Relaxed crystal structures

Cu2TaAl (P4/nmm), relaxed in r2SCAN:
{"group": "P4/nmm", "origin": 2, "cell": {"a": 2.852, "c": 13.598}, "sites": [["Cu", "2c", 0.25, 0.25, 0.0534], ["Cu", "2c", 0.25, 0.25, 0.5534], ["Ta", "2c", 0.25, 0.25, 0.8124], ["Al", "2c", 0.25, 0.25, 0.3339]]}

Cu2TaAl (Fm-3m), relaxed in r2SCAN:
{"group": "Fm-3m", "cell": {"a": 6.053}, "sites": [["Cu", "8c", 0.25, 0.25, 0.25], ["Ta", "4a", 0, 0, 0], ["Al", "4b", 0.5, 0.5, 0.5]]}

Cu2TaAl (P3m1), relaxed in r2SCAN:
{"group": "P3m1", "cell": {"a": 4.93, "c": 7.821}, "sites": [["Al", "1b", "1/3", "2/3", 0.063], ["Ta", "1b", "1/3", "2/3", 0.4429], ["Ta", "1c", "2/3", "1/3", 0.569], ["Ta", "1c", "2/3", "1/3", 0.9361], ["Al", "1a", 0, 0, 0.0019], ["Al", "1a", 0, 0, 0.5059], ["Cu", "3d", 0.8286, 0.1714, 0.2514], ["Cu", "3d", 0.1712, 0.8288, 0.7568]]}

TaCuAl (Cmcm), no spin, relaxed in r2SCAN:
{"group": "Cmcm", "cell": {"a": 4.933, "b": 8.613, "c": 8.085}, "sites": [["Ta", "8f", 0, 0.3306, 0.0667], ["Al", "4a", 0, 0, 0], ["Al", "4c", 0, 0.8142, 0.25], ["Cu", "8g", 0.2456, 0.5769, 0.25]]}

Cu2TaAl (Cm), relaxed in r2SCAN:
{"group": "Cm", "cell": {"a": 8.638, "b": 4.941, "c": 20.714, "beta": 90.37}, "sites": [["Ta", "2a", 0.669, 0, 0.9817], ["Al", "2a", 0.0085, 0, 0.9885], ["Ta", "2a", 0.3366, 0, 0.0234], ["Al", "2a", 0.8296, 0, 0.0958], ["Cu", "4b", 0.5877, 0.2471, 0.0956], ["Ta", "2a", 0.343, 0, 0.167], ["Al", "2a", 0.0133, 0, 0.1937], ["Ta", "2a", 0.6845, 0, 0.2193], ["Al", "2a", 0.2007, 0, 0.291], ["Cu", "4b", 0.4379, 0.2454, 0.2909], ["Ta", "2a", 0.6855, 0, 0.3624], ["Al", "2a", 0.0157, 0, 0.3884], ["Ta", "2a", 0.3474, 0, 0.4141], ["Al", "2a", 0.8319, 0, 0.4863], ["Cu", "4b", 0.5947, 0.2444, 0.4854], ["Ta", "2a", 0.3496, 0, 0.56], ["Al", "2a", 0.0247, 0, 0.5813], ["Ta", "2a", 0.6913, 0, 0.6113], ["Al", "2a", 0.2033, 0, 0.6817], ["Cu", "4b", 0.4443, 0.2506, 0.6759], ["Cu", "2a", 0.0471, 0, 0.7762], ["Cu", "2a", 0.5683, 0, 0.766], ["Cu", "4b", 0.3096, 0.2432, 0.7821], ["Cu", "2a", 0.3777, 0, 0.8985], ["Cu", "2a", 0.8713, 0, 0.882], ["Cu", "4b", 0.6218, 0.2542, 0.8736]]}

Cu2TaAl (C2/m), relaxed in r2SCAN:
{"group": "C2/m", "cell": {"a": 8.648, "b": 4.982, "c": 25.529, "beta": 89.41}, "sites": [["Ta", "4i", 0.3341, 0, -0.0012], ["Ta", "4i", -0.001, 0, 0.049], ["Al", "4i", 0.488, 0, 0.0976], ["Cu", "8j", 0.246, 0.2479, 0.0967], ["Ta", "4i", -0.0006, 0, 0.1586], ["Al", "4i", 0.6685, 0, 0.176], ["Ta", "4i", 0.3379, 0, 0.1999], ["Al", "4i", 0.8454, 0, 0.2549], ["Cu", "8j", 0.5893, 0.2519, 0.2568], ["Ta", "4i", 0.337, 0, 0.3149], ["Al", "4i", 0.0084, 0, 0.3394], ["Al", "4i", 0.6661, 0, 0.3383], ["Cu", "4i", 0.3366, 0, 0.4165], ["Cu", "4i", 0.8354, 0, 0.4174], ["Cu", "8j", 0.5862, 0.25, 0.4183], ["Cu", "2c", 0, 0, 0.5], ["Cu", "2d", 0, 0.5, 0.5], ["Cu", "4f", 0.25, 0.25, 0.5]]}

Cu2TaAl (Cm), relaxed in r2SCAN:
{"group": "Cm", "cell": {"a": 8.63, "b": 4.948, "c": 48.624, "beta": 89.86}, "sites": [["Cu", "2a", 0.662, 0, 0], ["Cu", "2a", 0.0008, 0, 0.0006], ["Ta", "2a", 0.3341, 0, 0.0123], ["Al", "2a", 0.8257, 0, 0.0415], ["Cu", "4b", 0.5823, 0.2477, 0.0423], ["Ta", "2a", 0.3342, 0, 0.0713], ["Al", "2a", 0.0033, 0, 0.0837], ["Ta", "2a", 0.6728, 0, 0.0938], ["Al", "2a", 0.1908, 0, 0.1246], ["Cu", "4b", 0.4277, 0.2451, 0.1248], ["Ta", "2a", 0.6736, 0, 0.1551], ["Al", "2a", 0.0046, 0, 0.1662], ["Ta", "2a", 0.3347, 0, 0.1772], ["Al", "2a", 0.8177, 0, 0.2077], ["Cu", "4b", 0.5805, 0.2454, 0.2077], ["Ta", "2a", 0.3338, 0, 0.2381], ["Al", "2a", 0.0029, 0, 0.2492], ["Ta", "2a", 0.6723, 0, 0.2603], ["Al", "2a", 0.1884, 0, 0.2907], ["Cu", "4b", 0.4256, 0.2454, 0.2907], ["Ta", "2a", 0.6715, 0, 0.3212], ["Al", "2a", 0.002, 0, 0.3322], ["Ta", "2a", 0.3324, 0, 0.3433], ["Al", "2a", 0.8155, 0, 0.3737], ["Cu", "4b", 0.5784, 0.2454, 0.3737], ["Ta", "2a", 0.3317, 0, 0.4041], ["Al", "2a", 0.001, 0, 0.4152], ["Ta", "2a", 0.6703, 0, 0.4263], ["Al", "2a", 0.1864, 0, 0.4567], ["Cu", "4b", 0.4235, 0.2454, 0.4567], ["Ta", "2a", 0.6696, 0, 0.4871], ["Al", "2a", -0.0001, 0, 0.4982], ["Ta", "2a", 0.3302, 0, 0.5093], ["Al", "2a", 0.8133, 0, 0.5397], ["Cu", "4b", 0.5761, 0.2455, 0.5397], ["Ta", "2a", 0.3292, 0, 0.5702], ["Al", "2a", -0.0014, 0, 0.5812], ["Ta", "2a", 0.6679, 0, 0.5922], ["Al", "2a", 0.184, 0, 0.6228], ["Cu", "4b", 0.4213, 0.2453, 0.6227], ["Ta", "2a", 0.6674, 0, 0.6532], ["Al", "2a", -0.0029, 0, 0.6643], ["Ta", "2a", 0.3282, 0, 0.6753], ["Al", "2a", 0.811, 0, 0.7059], ["Cu", "4b", 0.574, 0.2447, 0.7056], ["Ta", "2a", 0.3271, 0, 0.7373], ["Al", "2a", -0.0001, 0, 0.7465], ["Ta", "2a", 0.6669, 0, 0.7591], ["Al", "2a", 0.1766, 0, 0.7886], ["Cu", "4b", 0.4206, 0.2472, 0.7872], ["Cu", "2a", 0.3353, 0, 0.8311], ["Cu", "2a", 0.8303, 0, 0.8289], ["Cu", "4b", 0.5831, 0.2473, 0.8296], ["Cu", "2a", -0.0025, 0, 0.8725], ["Cu", "2a", 0.4996, 0, 0.8732], ["Cu", "4b", 0.2477, 0.251, 0.8729], ["Cu", "2a", 0.6635, 0, 0.9162], ["Cu", "2a", 0.1625, 0, 0.9156], ["Cu", "4b", 0.4131, 0.2506, 0.9156], ["Cu", "2a", 0.3274, 0, 0.9583], ["Cu", "2a", 0.8296, 0, 0.9591], ["Cu", "4b", 0.5778, 0.2498, 0.9588]]}

Cu2TaAl (Cm), relaxed in r2SCAN:
{"group": "Cm", "cell": {"a": 8.474, "b": 4.877, "c": 7.976, "beta": 88.78}, "sites": [["Cu", "2a", 0.331, 0, 0.035], ["Cu", "2a", -0.0049, 0, -0.03], ["Ta", "2a", 0.6544, 0, 0.9047], ["Al", "2a", 0.8226, 0, 0.2121], ["Cu", "4b", 0.5808, 0.246, 0.2151], ["Ta", "2a", 0.3327, 0, 0.4061], ["Al", "2a", -0.0027, 0, 0.4694], ["Ta", "2a", 0.6671, 0, 0.5345], ["Al", "2a", 0.175, 0, 0.7266], ["Cu", "4b", 0.4149, 0.2463, 0.7261]]}

Cu2TaAl (C2/m), relaxed in r2SCAN:
{"group": "C2/m", "cell": {"a": 8.531, "b": 4.858, "c": 8.476, "beta": 110.21}, "sites": [["Cu", "4i", 0.3242, 0, 0.0036], ["Cu", "8j", 0.163, 0.2464, 0.7462], ["Ta", "2a", 0, 0, 0], ["Ta", "4i", 0.1472, 0, 0.432], ["Al", "2d", 0, 0.5, 0.5], ["Al", "4i", 0.4124, 0, 0.7608]]}

Cu2TaAl (Cm), no spin, relaxed in r2SCAN:
{"group": "Cm", "cell": {"a": 8.574, "b": 4.896, "c": 18.382, "beta": 95.38}, "sites": [["Cu", "2a", 0.662, 0, 0], ["Cu", "2a", -0.0092, 0, -0.0145], ["Ta", "2a", 0.3294, 0, 0.0285], ["Al", "2a", 0.8433, 0, 0.1077], ["Cu", "4b", 0.5959, 0.2496, 0.1081], ["Ta", "2a", 0.3653, 0, 0.188], ["Al", "2a", 0.0419, 0, 0.2198], ["Ta", "2a", 0.7167, 0, 0.2468], ["Al", "2a", 0.2499, 0, 0.3295], ["Cu", "4b", 0.4878, 0.2456, 0.3298], ["Ta", "2a", 0.7506, 0, 0.4114], ["Al", "2a", 0.0869, 0, 0.4406], ["Ta", "2a", 0.4235, 0, 0.4695], ["Al", "2a", 0.925, 0, 0.552], ["Cu", "4b", 0.6865, 0.245, 0.5513], ["Ta", "2a", 0.4562, 0, 0.635], ["Al", "2a", 0.1371, 0, 0.6612], ["Ta", "2a", 0.8108, 0, 0.6933], ["Al", "2a", 0.3268, 0, 0.78], ["Cu", "4b", 0.5744, 0.2431, 0.7683], ["Cu", "2a", 0.4567, 0, 0.9021], ["Cu", "2a", 0.9033, 0, 0.8446], ["Cu", "4b", 0.6978, 0.2612, 0.8938]]}

Cu2TaAl (Cm), no spin, relaxed in r2SCAN:
{"group": "Cm", "cell": {"a": 8.63, "b": 4.948, "c": 48.624, "beta": 89.89}, "sites": [["Cu", "2a", 0.8232, 0, -0.0006], ["Cu", "2a", 0.162, 0, 0], ["Ta", "2a", 0.495, 0, 0.0117], ["Al", "2a", 0.9867, 0, 0.0409], ["Cu", "4b", 0.7433, 0.2477, 0.0417], ["Ta", "2a", 0.4952, 0, 0.0707], ["Al", "2a", 0.1644, 0, 0.0831], ["Ta", "2a", 0.8339, 0, 0.0931], ["Al", "2a", 0.3519, 0, 0.1239], ["Cu", "4b", 0.5888, 0.2451, 0.1242], ["Ta", "2a", 0.8348, 0, 0.1545], ["Al", "2a", 0.1658, 0, 0.1656], ["Ta", "2a", 0.4959, 0, 0.1766], ["Al", "2a", 0.9789, 0, 0.207], ["Cu", "4b", 0.7418, 0.2454, 0.2071], ["Ta", "2a", 0.4951, 0, 0.2375], ["Al", "2a", 0.1642, 0, 0.2486], ["Ta", "2a", 0.8337, 0, 0.2597], ["Al", "2a", 0.3498, 0, 0.2901], ["Cu", "4b", 0.5869, 0.2454, 0.2901], ["Ta", "2a", 0.833, 0, 0.3205], ["Al", "2a", 0.1634, 0, 0.3316], ["Ta", "2a", 0.4939, 0, 0.3426], ["Al", "2a", 0.977, 0, 0.3731], ["Cu", "4b", 0.7399, 0.2454, 0.3731], ["Ta", "2a", 0.4933, 0, 0.4035], ["Al", "2a", 0.1626, 0, 0.4146], ["Ta", "2a", 0.8319, 0, 0.4257], ["Al", "2a", 0.3481, 0, 0.4561], ["Cu", "4b", 0.5852, 0.2454, 0.4561], ["Ta", "2a", 0.8313, 0, 0.4865], ["Al", "2a", 0.1617, 0, 0.4976], ["Ta", "2a", 0.4921, 0, 0.5087], ["Al", "2a", 0.9752, 0, 0.5391], ["Cu", "4b", 0.738, 0.2455, 0.5391], ["Ta", "2a", 0.4912, 0, 0.5696], ["Al", "2a", 0.1606, 0, 0.5806], ["Ta", "2a", 0.8299, 0, 0.5916], ["Al", "2a", 0.3461, 0, 0.6222], ["Cu", "4b", 0.5833, 0.2453, 0.6221], ["Ta", "2a", 0.8296, 0, 0.6526], ["Al", "2a", 0.1593, 0, 0.6637], ["Ta", "2a", 0.4904, 0, 0.6747], ["Al", "2a", 0.9733, 0, 0.7053], ["Cu", "4b", 0.7364, 0.2447, 0.705], ["Ta", "2a", 0.4895, 0, 0.7367], ["Al", "2a", 0.1623, 0, 0.7459], ["Ta", "2a", 0.8294, 0, 0.7585], ["Al", "2a", 0.3391, 0, 0.788], ["Cu", "4b", 0.5831, 0.2472, 0.7866], ["Cu", "2a", 0.9929, 0, 0.8283], ["Cu", "2a", 0.4979, 0, 0.8305], ["Cu", "4b", 0.7457, 0.2473, 0.829], ["Cu", "2a", 0.6623, 0, 0.8726], ["Cu", "2a", 0.1602, 0, 0.8719], ["Cu", "4b", 0.9105, 0.249, 0.8723], ["Cu", "2a", 0.3254, 0, 0.915], ["Cu", "2a", 0.8263, 0, 0.9156], ["Cu", "4b", 0.5759, 0.2506, 0.915], ["Cu", "2a", 0.9921, 0, 0.9585], ["Cu", "2a", 0.4907, 0, 0.9577], ["Cu", "4b", 0.7407, 0.2503, 0.9582]]}

Cu2TaAl (P21), relaxed in r2SCAN:
{"group": "P2_1", "cell": {"a": 4.884, "b": 6.964, "c": 19.457, "beta": 96.27}, "sites": [["Cu", "2a", 0.0278, 0, 0.0643], ["Cu", "2a", 0.0745, 0.2266, 0.6125], ["Cu", "2a", 0.0856, 0.5002, 0.195], ["Cu", "2a", 0.1305, 0.0045, 0.3178], ["Cu", "2a", 0.1857, 0.9242, 0.5417], ["Cu", "2a", 0.2458, 0.2501, 0.0001], ["Cu", "2a", 0.2516, 0.2511, 0.501], ["Cu", "2a", 0.3175, 0.5737, 0.4577], ["Cu", "2a", 0.3694, 0.4953, 0.6817], ["Cu", "2a", 0.397, 0.9248, 0.4277], ["Cu", "2a", 0.4148, 0.0003, 0.8056], ["Cu", "2a", 0.4213, 0.2721, 0.3884], ["Ta", "2a", 0.1072, 0.8759, 0.6786], ["Ta", "2a", 0.1702, 0.6237, 0.8078], ["Ta", "2a", 0.2195, 0.8742, 0.9351], ["Ta", "2a", 0.2757, 0.6257, 0.0647], ["Ta", "2a", 0.3367, 0.8761, 0.1921], ["Ta", "2a", 0.3934, 0.6279, 0.322], ["Al", "2a", 0.0994, 0.5719, 0.5715], ["Al", "2a", 0.1335, 0.2492, 0.7393], ["Al", "2a", 0.188, 0.2429, 0.8725], ["Al", "2a", 0.2988, 0.257, 0.1278], ["Al", "2a", 0.3649, 0.2522, 0.2613], ["Al", "2a", 0.4744, 0.5, 0.9404]]}
